Relaxed structures from a DFT study of an ordered monolayer of the phosphonic acid C4H11O3P (R-PO(OH)2 → RPO3H* + ½ H2, R = butyl) on bare TiN(100)

They can include metastable forms, forms that only their symmetry keeps from distorting, and reference structures, such as a clean host or a free molecule. Many lattices were held, and may come from another functional. Learned potentials proposed many of the starting structures, and made any amorphous part.

A slab (8 C, 20 H, 20 N, 6 O, 2 P and 20 Ti atoms), relaxed in rev-vdW-DF2 with the first 20 atoms held:
76
Lattice="0 10.77 0 -4.1423 -0.8285 0 0 0 36" pbc="T T F"
Ti -2.071 -0.414 1
N 0 0 1
N -2.485 1.657 1
Ti -0.414 2.071 1
Ti -2.9 3.728 1
N -0.828 4.142 1
N -3.314 5.799 1
Ti -1.243 6.213 1
Ti -3.728 7.87 1
N -1.657 8.285 1
N -2.071 -0.414 3.112
Ti 0 0 3.112
Ti -2.485 1.657 3.112
N -0.414 2.071 3.112
N -2.9 3.728 3.112
Ti -0.828 4.142 3.112
Ti -3.314 5.799 3.112
N -1.243 6.214 3.112
N -3.728 7.87 3.112
Ti -1.657 8.285 3.112
Ti -2.075 -0.411 5.239
Ti -0.419 2.066 5.238
Ti -2.895 3.708 5.233
N -0.827 4.14 5.247
N -3.314 5.799 5.236
Ti -1.243 6.218 5.228
Ti -3.729 7.891 5.22
N -0.003 0.004 5.263
N -2.489 1.652 5.267
N -1.655 8.289 5.26
Ti -3.311 5.8 7.226
N -2.088 -0.407 7.317
N -0.43 2.063 7.315
N -2.896 3.746 7.331
Ti -0.829 4.151 7.341
N -1.239 6.216 7.345
N -3.707 7.853 7.294
Ti 0 0 7.391
Ti -2.5 1.664 7.379
Ti -1.652 8.272 7.394
O -0.705 4.062 9.419
O -1.484 8.417 9.407
O -0.066 10.571 9.385
O -2.715 1.784 9.515
H -1.972 4.181 10.172
P -0.856 9.558 10.227
P -3.63 2.776 10.26
H -2.369 0.32 10.43
O -2.856 4.081 10.701
O -1.955 -0.378 11.026
H -3.131 7.549 10.971
H -0.554 1.888 11.45
C -3.99 7.986 11.51
H -0.961 6.967 11.7
C -0.127 2.858 11.766
H -0.978 3.486 12.082
H -3.593 8.807 12.13
C -0.548 7.75 12.361
H -2.434 1.24 12.632
H -2.901 5.81 12.795
C -3.299 1.846 12.938
H -1.399 8.199 12.902
H -2.915 2.831 13.255
C -3.725 6.278 13.36
H -0.717 5.267 13.672
H -0.258 1.017 13.767
H -3.269 7.068 13.984
C -3.999 1.16 14.113
C -0.238 6.064 14.264
H -0.733 2.59 14.412
H -3.638 4.761 14.928
H -1.016 6.515 14.901
H -2.237 0.295 15.068
C -3.096 0.935 15.324
H -2.699 1.889 15.709
H -3.646 0.447 16.144

A slab (8 C, 20 H, 20 N, 6 O, 2 P and 20 Ti atoms), relaxed in rev-vdW-DF2 with the first 20 atoms held:
76
Lattice="5.7992 3.3138 0 -3.3138 5.7992 0 0 0 36" pbc="T T F"
N 0 0 1
Ti -0.414 2.071 1
N 1.657 2.485 1
Ti 3.728 2.9 1
N -0.828 4.142 1
Ti 1.243 4.556 1
N 3.314 4.971 1
Ti -1.243 6.213 1
N 0.828 6.628 1
Ti 2.9 7.042 1
Ti 0 0 3.112
N -0.414 2.071 3.112
Ti 1.657 2.485 3.112
N 3.728 2.9 3.112
Ti -0.828 4.142 3.112
N 1.243 4.557 3.112
Ti 3.314 4.971 3.112
N -1.243 6.213 3.112
Ti 0.828 6.628 3.112
N 2.9 7.042 3.112
Ti -0.389 2.067 5.236
Ti 3.721 2.872 5.239
Ti 1.218 4.562 5.222
N 3.314 4.969 5.24
Ti -1.246 6.212 5.238
Ti 2.908 7.069 5.223
N 1.659 2.488 5.26
N 5.794 3.318 5.263
N -0.831 4.139 5.261
N 0.831 6.625 5.262
Ti 3.316 4.974 7.218
N -0.431 2.056 7.334
N 3.71 2.907 7.34
N 1.256 4.569 7.298
N 2.919 7.031 7.298
Ti 1.645 2.488 7.369
Ti -0.831 4.153 7.396
N -1.243 6.217 7.351
Ti 0.831 6.62 7.388
Ti 2.482 9.1 7.381
O -0.696 4.085 9.412
O 1.119 6.652 9.41
O 1.477 2.691 9.461
O 2.345 8.933 9.47
H -0.388 1.145 10.299
H 2.76 2.711 10.28
P 0.247 3.225 10.251
P 1.544 7.856 10.252
O -0.532 1.992 10.856
O 3.59 2.752 10.885
H 1.647 4.793 11.218
H 3.273 6.652 11.344
C 0.847 4.173 11.656
C 2.476 7.332 11.69
H 0.047 4.87 11.954
H -1.977 5.694 11.958
H 1.772 6.735 12.294
H 1.899 2.459 12.503
C -2.746 5.154 12.542
H 5.584 3.412 12.774
C 1.384 3.368 12.852
H 3.161 4.568 13.007
H 0.542 3.024 13.478
H -1.467 3.775 13.609
C 2.365 4.202 13.681
C -2.15 4.611 13.843
H 1.847 5.098 14.073
H -0.588 6.114 14.061
H 3.564 2.561 14.462
H 2.838 7.487 14.454
C -1.416 5.679 14.647
C 2.999 3.43 14.836
H 1.222 0.707 14.918
H 3.699 4.065 15.402
H 2.239 3.056 15.541
H -0.989 5.271 15.578

A slab (8 C, 20 H, 20 N, 6 O, 2 P and 20 Ti atoms), relaxed in rev-vdW-DF2 with the first 20 atoms held:
76
Lattice="0 10.77 0 -4.1423 -0.8285 0 0 0 36" pbc="T T F"
Ti -2.071 -0.414 1
N 0 0 1
N -2.485 1.657 1
Ti -0.414 2.071 1
Ti -2.9 3.728 1
N -0.828 4.142 1
N -3.314 5.799 1
Ti -1.243 6.213 1
Ti -3.728 7.87 1
N -1.657 8.285 1
N -2.071 -0.414 3.112
Ti 0 0 3.112
Ti -2.485 1.657 3.112
N -0.414 2.071 3.112
N -2.9 3.728 3.112
Ti -0.828 4.142 3.112
Ti -3.314 5.799 3.112
N -1.243 6.214 3.112
N -3.728 7.87 3.112
Ti -1.657 8.285 3.112
Ti -2.079 -0.392 5.22
Ti -0.414 2.076 5.25
Ti -2.897 3.72 5.239
N -3.31 5.796 5.248
Ti -1.235 6.191 5.224
Ti -3.728 7.872 5.223
N -1.656 8.284 5.233
N -0.003 0.003 5.255
N -2.485 1.661 5.269
N -0.826 4.136 5.27
Ti -1.658 8.287 7.221
N -0.406 2.078 7.345
N -2.904 3.72 7.317
Ti -3.311 5.814 7.343
N -1.232 6.24 7.309
N -3.727 7.869 7.335
N -2.085 10.331 7.296
Ti -2.481 1.649 7.384
Ti -0.827 4.15 7.404
Ti -4.141 9.92 7.378
O -0.203 -0.026 9.39
O -1.002 4.349 9.419
O -3.156 5.754 9.421
O -2.316 1.455 9.499
P -1.922 5.267 10.226
H -0.279 6.682 10.201
P -1.125 0.828 10.268
H -3.655 1.437 10.359
O -1.159 6.558 10.725
O -0.285 1.976 10.961
H -2.507 9.949 11.275
H -3.255 3.714 11.409
C -1.671 -0.202 11.647
C -2.455 4.411 11.718
H -0.828 9.874 11.821
H -1.594 3.784 12.012
H -3.747 5.943 12.569
H -2.864 1.23 12.764
C -2.033 0.529 12.945
C -2.902 5.306 12.881
H -2.079 5.989 13.156
H -1.171 1.135 13.276
H -3.268 9.693 13.709
H -4.117 3.775 13.809
C -2.431 -0.444 14.058
C -3.318 4.483 14.102
H -1.591 9.633 14.258
H -2.466 3.858 14.432
H -0.523 6.8 14.953
H -3.668 0.97 15.165
C -2.825 0.281 15.345
C -3.8 5.359 15.258
H -3.006 6.05 15.587
H -1.986 0.881 15.733
H -3.129 -0.424 16.134
H -4.103 4.756 16.128

A slab (4 C, 10 H, 12 N, 3 O, 1 P and 12 Ti atoms), relaxed in rev-vdW-DF2 with the first 12 atoms held:
42
Lattice="-3.3138 5.7992 0 -4.1423 -0.8285 0 0 0 36" pbc="T T F"
Ti -2.071 -0.414 1
N 0 0 1
Ti -4.557 1.243 1
N -2.485 1.657 1
N -4.971 3.314 1
Ti -2.9 3.728 1
N -2.071 -0.414 3.112
Ti 0 0 3.112
N -4.557 1.243 3.112
Ti -2.485 1.657 3.112
Ti -4.971 3.314 3.112
N -2.9 3.728 3.112
Ti -2.072 -0.413 5.242
Ti -4.559 1.264 5.229
Ti -2.899 3.705 5.238
N -3.315 5.798 5.245
N -2.483 1.652 5.262
N -4.975 3.319 5.26
Ti -0.002 0.002 7.239
N -4.542 1.23 7.313
N -2.917 3.741 7.336
N -2.073 -0.415 7.366
Ti -2.485 1.649 7.391
Ti -4.977 3.317 7.372
O -2.35 1.802 9.413
O -5.079 3.147 9.474
P -1.821 2.967 10.257
H -3.873 3.648 10.345
O -3.023 3.776 10.901
H -4.073 1.091 11.106
H -1.896 0.377 11.622
C -4.995 1.445 11.601
H -4.7 2.257 12.287
C -1.519 1.115 12.352
H -7.135 5.034 12.705
H -2.392 1.486 12.917
C -0.537 0.421 13.297
H -4.877 4.3 13.351
H -4.282 0.33 14.019
C -4.46 5.041 14.053
H -3.7 4.53 14.667
H -5.274 5.362 14.722

A slab (4 C, 10 H, 12 N, 3 O, 1 P and 12 Ti atoms), relaxed in rev-vdW-DF2 with the first 12 atoms held:
42
Lattice="-3.3138 5.7992 0 -4.1423 -0.8285 0 0 0 36" pbc="T T F"
Ti -2.071 -0.414 1
N 0 0 1
Ti -4.557 1.243 1
N -2.485 1.657 1
N -4.971 3.314 1
Ti -2.9 3.728 1
N -2.071 -0.414 3.112
Ti 0 0 3.112
N -4.557 1.243 3.112
Ti -2.485 1.657 3.112
Ti -4.971 3.314 3.112
N -2.9 3.728 3.112
Ti -2.077 -0.397 5.232
Ti -4.55 1.22 5.236
N -4.971 3.312 5.248
Ti -2.902 3.733 5.244
N -2.485 1.663 5.25
N -3.315 5.794 5.269
Ti -4.973 3.317 7.246
N -4.547 1.259 7.33
Ti -2.482 1.659 7.35
N -5.395 5.366 7.318
N -2.901 3.73 7.37
Ti -3.315 5.79 7.408
O -2.33 1.544 9.423
O -0.202 0.115 9.461
H -3.568 1.67 10.146
P -1.088 1.095 10.237
O -4.469 1.582 10.656
H -6.107 4.483 11.178
H -4.415 4.106 11.484
C -1.597 0.391 11.818
C -5.265 4.703 11.857
H -2.438 1.008 12.183
H -0.753 0.59 12.502
H -2.63 3.35 12.751
H -5.083 2.179 13.166
C -5.612 4.284 13.291
C -5.95 2.802 13.429
H -6.461 4.898 13.65
H -4.763 4.534 13.955
H -2.115 3.381 14.457

A slab (4 C, 10 H, 12 N, 3 O, 1 P and 12 Ti atoms), relaxed in rev-vdW-DF2 with the first 12 atoms held:
42
Lattice="-3.3138 5.7992 0 -4.1423 -0.8285 0 0 0 36" pbc="T T F"
Ti -2.071 -0.414 1
N 0 0 1
Ti -4.557 1.243 1
N -2.485 1.657 1
N -4.971 3.314 1
Ti -2.9 3.728 1
N -2.071 -0.414 3.112
Ti 0 0 3.112
N -4.557 1.243 3.112
Ti -2.485 1.657 3.112
Ti -4.971 3.314 3.112
N -2.9 3.728 3.112
Ti -4.556 1.248 5.244
N -2.485 1.655 5.246
Ti -2.902 3.746 5.231
Ti -5.384 5.361 5.237
N -0.003 0.005 5.254
N -4.969 3.309 5.267
Ti -2.487 1.659 7.242
N -2.088 -0.402 7.333
N -2.884 3.714 7.315
Ti -0.006 0.001 7.357
N -4.557 1.243 7.368
Ti -4.969 3.305 7.403
O -4.829 3.478 9.442
O -3.416 5.63 9.444
H -3.118 -0.437 10.203
P -4.357 4.693 10.246
O -2.257 -0.222 10.737
H -3.157 2.051 11.389
H -6.627 3.549 11.715
C -3.558 4.146 11.777
H -4.805 2.353 11.927
C -3.755 2.655 12.092
H -3.972 4.777 12.583
H -2.832 0.246 13.181
C -3.353 2.33 13.533
H -4.504 0.487 13.725
H -2.316 2.672 13.708
C -3.467 0.84 13.856
H -3.986 2.917 14.227
H -3.169 0.627 14.895

A slab (8 C, 20 H, 28 N, 6 O, 2 P and 28 Ti atoms), relaxed in rev-vdW-DF2 with the first 28 atoms held:
92
Lattice="-5.7992 7.4561 0 -5.7992 -3.3138 0 0 0 36" pbc="T T F"
Ti -6.214 -1.243 1
N -4.142 -0.829 1
Ti -2.071 -0.414 1
N 0 0 1
N -6.628 0.828 1
Ti -4.557 1.243 1
N -2.485 1.657 1
N -9.113 2.485 1
Ti -7.042 2.9 1
N -4.971 3.314 1
Ti -2.9 3.728 1
Ti -9.527 4.556 1
N -7.456 4.971 1
Ti -5.385 5.385 1
N -6.214 -1.243 3.112
Ti -4.142 -0.829 3.112
N -2.071 -0.414 3.112
Ti 0 0 3.112
Ti -6.628 0.828 3.112
N -4.557 1.243 3.112
Ti -2.485 1.657 3.112
Ti -9.113 2.485 3.112
N -7.042 2.9 3.112
Ti -4.971 3.314 3.112
N -2.9 3.728 3.112
N -9.527 4.557 3.112
Ti -7.456 4.971 3.112
N -5.385 5.385 3.112
Ti -6.24 -1.245 5.223
N -4.15 -0.831 5.237
Ti -2.071 -0.419 5.214
N -6.629 0.834 5.246
Ti -4.535 1.269 5.22
Ti -7.04 2.916 5.244
Ti -2.918 3.733 5.242
N -11.593 4.138 5.243
Ti -9.507 4.538 5.216
Ti -5.382 5.364 5.243
N -2.485 1.659 5.258
N -9.111 2.482 5.267
N -4.974 3.314 5.268
N -7.452 4.973 5.259
Ti -4.146 -0.832 7.218
Ti -0.008 0.003 7.233
Ti -6.627 0.815 7.234
N -2.074 -0.413 7.329
N -4.571 1.215 7.309
N -7.025 2.89 7.342
N -9.553 4.57 7.312
N -6.204 -1.244 7.379
N -8.684 0.424 7.352
Ti -2.479 1.635 7.391
Ti -9.111 2.509 7.382
Ti -4.963 3.308 7.384
Ti -7.454 4.99 7.383
N -5.383 5.396 7.368
O -2.678 1.601 9.422
O -7.68 4.98 9.401
O -8.963 2.731 9.495
O -4.819 3.058 9.507
H -8.692 1.352 10.209
P -3.544 2.557 10.244
P -8.174 3.824 10.269
H -6.112 3.128 10.415
O -8.487 0.487 10.711
H -4.547 -0.175 10.91
O -6.948 3.152 11.007
H -10.064 4.965 11.088
H -5.936 0.876 11.25
H -4.824 5.321 11.425
C -4.958 0.548 11.639
C -9.199 4.491 11.586
C -4.014 1.746 11.777
H -5.898 6.613 11.948
H -8.597 5.308 12.021
H -6.265 -1.829 12.166
H -3.07 1.436 12.256
C -5.072 5.96 12.288
H -4.468 2.516 12.425
C -9.667 3.51 12.673
H -7.273 -0.554 12.877
C -6.332 -1.11 13
C -5.158 -0.135 12.997
H -8.826 2.858 12.975
H -6.369 4.44 13.177
H -4.222 -0.643 13.293
C -5.54 5.103 13.464
H -9.932 4.101 13.569
H -5.336 0.643 13.762
H -4.717 4.469 13.837
H -6.388 -1.684 13.94
H -5.873 5.734 14.306

A slab (8 C, 20 H, 28 N, 6 O, 2 P and 28 Ti atoms), relaxed in rev-vdW-DF2 with the first 28 atoms held:
92
Lattice="-5.7992 7.4561 0 -5.7992 -3.3138 0 0 0 36" pbc="T T F"
Ti -6.214 -1.243 1
N -4.142 -0.829 1
Ti -2.071 -0.414 1
N 0 0 1
N -6.628 0.828 1
Ti -4.557 1.243 1
N -2.485 1.657 1
N -9.113 2.485 1
Ti -7.042 2.9 1
N -4.971 3.314 1
Ti -2.9 3.728 1
Ti -9.527 4.556 1
N -7.456 4.971 1
Ti -5.385 5.385 1
N -6.214 -1.243 3.112
Ti -4.142 -0.829 3.112
N -2.071 -0.414 3.112
Ti 0 0 3.112
Ti -6.628 0.828 3.112
N -4.557 1.243 3.112
Ti -2.485 1.657 3.112
Ti -9.113 2.485 3.112
N -7.042 2.9 3.112
Ti -4.971 3.314 3.112
N -2.9 3.728 3.112
N -9.527 4.557 3.112
Ti -7.456 4.971 3.112
N -5.385 5.385 3.112
Ti -6.234 -1.259 5.23
N -4.142 -0.828 5.242
Ti -2.051 -0.394 5.229
N -6.627 0.825 5.246
Ti -4.536 1.263 5.218
Ti -7.036 2.898 5.231
Ti -2.922 3.723 5.239
Ti -9.548 4.537 5.218
N -7.457 4.973 5.24
Ti -5.366 5.384 5.235
N -2.486 1.66 5.264
N -9.105 2.483 5.254
N -4.976 3.315 5.268
N -5.799 7.453 5.262
Ti -4.136 -0.831 7.228
Ti -6.627 0.827 7.234
Ti -7.448 4.973 7.222
N -8.688 0.429 7.342
N -4.572 1.217 7.309
Ti -9.112 2.497 7.345
N -9.513 4.576 7.311
N -5.395 5.375 7.337
Ti -5.808 -3.301 7.381
N -6.206 -1.229 7.362
N -2.075 -0.429 7.367
Ti -2.482 1.646 7.407
N -7.04 2.901 7.358
Ti -4.98 3.305 7.407
O -2.687 1.693 9.422
O -9.2 2.699 9.486
O -4.859 3.11 9.46
O -11.395 4.109 9.467
P -3.623 2.602 10.226
P -10.119 3.722 10.185
H -8.801 1.389 10.261
O -9.274 5.09 10.402
H -4.835 -0.033 10.579
H -8.319 4.942 10.566
O -8.616 0.541 10.793
H -5.823 4.702 11.073
H -6.117 1.005 11.225
C -5.128 0.574 11.456
H -6.832 6.073 11.616
H -6.496 -1.811 11.679
C -4.112 1.692 11.699
C -10.515 3.1 11.832
C -5.93 5.478 11.856
H -3.178 1.272 12.111
H -9.621 2.569 12.203
H -4.497 2.411 12.442
H -7.179 3.071 12.481
H -10.684 3.967 12.49
C -6.442 -1.262 12.635
H -7.361 -0.664 12.718
C -5.227 -0.341 12.682
H -4.291 -0.927 12.758
H -8.218 4.377 13.116
C -6.089 4.808 13.223
C -7.268 3.84 13.269
H -6.437 -1.992 13.463
H -5.152 4.275 13.468
H -5.275 0.282 13.597
H -6.21 5.586 14.001
H -7.335 3.319 14.237

A slab (8 C, 20 H, 28 N, 6 O, 2 P and 28 Ti atoms), relaxed in rev-vdW-DF2 with the first 28 atoms held:
92
Lattice="-5.7992 7.4561 0 -5.7992 -3.3138 0 0 0 36" pbc="T T F"
Ti -6.214 -1.243 1
N -4.142 -0.829 1
Ti -2.071 -0.414 1
N 0 0 1
N -6.628 0.828 1
Ti -4.557 1.243 1
N -2.485 1.657 1
N -9.113 2.485 1
Ti -7.042 2.9 1
N -4.971 3.314 1
Ti -2.9 3.728 1
Ti -9.527 4.556 1
N -7.456 4.971 1
Ti -5.385 5.385 1
N -6.214 -1.243 3.112
Ti -4.142 -0.829 3.112
N -2.071 -0.414 3.112
Ti 0 0 3.112
Ti -6.628 0.828 3.112
N -4.557 1.243 3.112
Ti -2.485 1.657 3.112
Ti -9.113 2.485 3.112
N -7.042 2.9 3.112
Ti -4.971 3.314 3.112
N -2.9 3.728 3.112
N -9.527 4.557 3.112
Ti -7.456 4.971 3.112
N -5.385 5.385 3.112
Ti -6.188 -1.255 5.22
Ti -2.074 -0.42 5.234
N -6.632 0.825 5.235
Ti -4.555 1.246 5.22
N -2.48 1.661 5.241
Ti -7.044 2.906 5.229
Ti -2.926 3.74 5.219
Ti -9.542 4.546 5.239
Ti -5.364 5.392 5.241
N -4.136 -0.829 5.257
N -9.109 2.489 5.272
N -4.978 3.315 5.262
N -7.455 4.972 5.252
N -5.803 7.451 5.259
Ti -6.625 0.83 7.215
Ti -2.492 1.655 7.232
Ti -7.461 4.97 7.245
N -6.228 -1.228 7.306
N -8.68 0.392 7.313
N -9.513 4.55 7.345
N -5.399 5.398 7.343
Ti -5.8 -3.298 7.356
Ti -4.132 -0.811 7.368
N -2.072 -0.412 7.364
N -4.559 1.245 7.35
Ti -9.107 2.47 7.417
N -7.045 2.895 7.352
Ti -4.978 3.3 7.398
O -4.285 -0.889 9.449
O -4.927 3.441 9.423
O -5.76 -3.04 9.516
O -9.133 2.176 9.477
P -5.335 -1.719 10.171
P -4.328 4.597 10.238
O -6.719 -0.869 10.299
H -5.629 6.361 10.319
H -6.558 0.081 10.48
O -5.483 5.505 10.847
H -3.148 2.862 11.305
H -8.802 4.275 11.437
H -2.718 -1.442 11.535
H -7.515 1.639 11.669
C -3.564 3.814 11.675
C -4.782 -1.996 11.869
C -9.077 5.185 12.001
H -5.385 -2.819 12.292
H -5.04 -1.083 12.436
C -8.279 1.302 12.399
H -4.389 3.559 12.364
H -8.706 2.228 12.821
H -7.327 -0.505 13.095
H -6.749 4.09 13.084
H -6.647 5.839 13.298
H -5.634 1.372 13.365
C -7.62 0.478 13.509
C -8.669 5.047 13.471
C -7.158 4.934 13.661
H -9.175 4.165 13.91
H -3.248 -1.534 14.032
C -6.401 1.159 14.13
H -8.371 0.264 14.292
H -6.672 2.119 14.596
H -6.894 4.79 14.721
H -5.936 0.529 14.904

A slab (8 C, 20 H, 28 N, 6 O, 2 P and 28 Ti atoms), relaxed in rev-vdW-DF2 with the first 28 atoms held:
92
Lattice="-5.7992 7.4561 0 -5.7992 -3.3138 0 0 0 36" pbc="T T F"
Ti -6.214 -1.243 1
N -4.142 -0.829 1
Ti -2.071 -0.414 1
N 0 0 1
N -6.628 0.828 1
Ti -4.557 1.243 1
N -2.485 1.657 1
N -9.113 2.485 1
Ti -7.042 2.9 1
N -4.971 3.314 1
Ti -2.9 3.728 1
Ti -9.527 4.556 1
N -7.456 4.971 1
Ti -5.385 5.385 1
N -6.214 -1.243 3.112
Ti -4.142 -0.829 3.112
N -2.071 -0.414 3.112
Ti 0 0 3.112
Ti -6.628 0.828 3.112
N -4.557 1.243 3.112
Ti -2.485 1.657 3.112
Ti -9.113 2.485 3.112
N -7.042 2.9 3.112
Ti -4.971 3.314 3.112
N -2.9 3.728 3.112
N -9.527 4.557 3.112
Ti -7.456 4.971 3.112
N -5.385 5.385 3.112
Ti -6.216 -1.242 5.227
Ti -2.094 -0.414 5.228
N -6.629 0.83 5.245
Ti -4.535 1.241 5.239
N -9.112 2.486 5.245
Ti -7.024 2.916 5.224
Ti -2.919 3.706 5.23
Ti -9.508 4.579 5.227
Ti -5.402 5.372 5.223
N -5.798 7.455 5.244
N -4.15 -0.827 5.267
N -2.48 1.655 5.269
N -4.969 3.31 5.252
N -7.457 4.976 5.257
Ti -5.795 -3.309 7.23
Ti -6.635 0.82 7.229
Ti -9.11 2.488 7.233
N -2.053 -0.424 7.307
N -4.577 1.251 7.334
N -7.053 2.887 7.32
Ti -4.969 3.332 7.347
N -5.371 5.407 7.327
N -6.215 -1.245 7.354
Ti -4.145 -0.849 7.408
N -8.694 0.426 7.374
Ti -2.486 1.656 7.408
N -9.532 4.542 7.364
Ti -7.46 4.977 7.37
O -4.022 -0.732 9.446
O -2.551 1.413 9.439
O -5.154 3.467 9.476
O -7.311 4.91 9.481
P -3.473 0.465 10.221
H -4.737 2.208 10.245
P -6.463 3.878 10.19
O -7.376 2.553 10.395
H -6.828 1.769 10.634
O -4.699 1.333 10.78
H -4.024 5.095 11.318
H -1.843 -0.781 11.382
H -5.203 6.379 11.608
C -2.615 -0.065 11.708
H -1.265 1.619 11.806
C -5.999 4.368 11.864
C -4.864 5.39 11.971
H -3.339 -0.617 12.336
H -5.696 3.429 12.365
H -6.908 4.722 12.379
C -2.007 1.126 12.461
H -2.793 1.878 12.659
H -8.218 3.011 13
H -9.468 4.243 13.277
C -4.376 5.5 13.419
H -0.576 -0.039 13.582
C -9.103 3.255 13.604
H -3.98 4.516 13.734
H -5.732 -0.919 13.834
C -1.341 0.732 13.779
H -5.236 5.704 14.084
H -2.089 0.263 14.445
C -6.492 -1.389 14.48
H -7.241 -0.616 14.721
H -8.788 3.34 14.656
H -5.999 -1.685 15.419
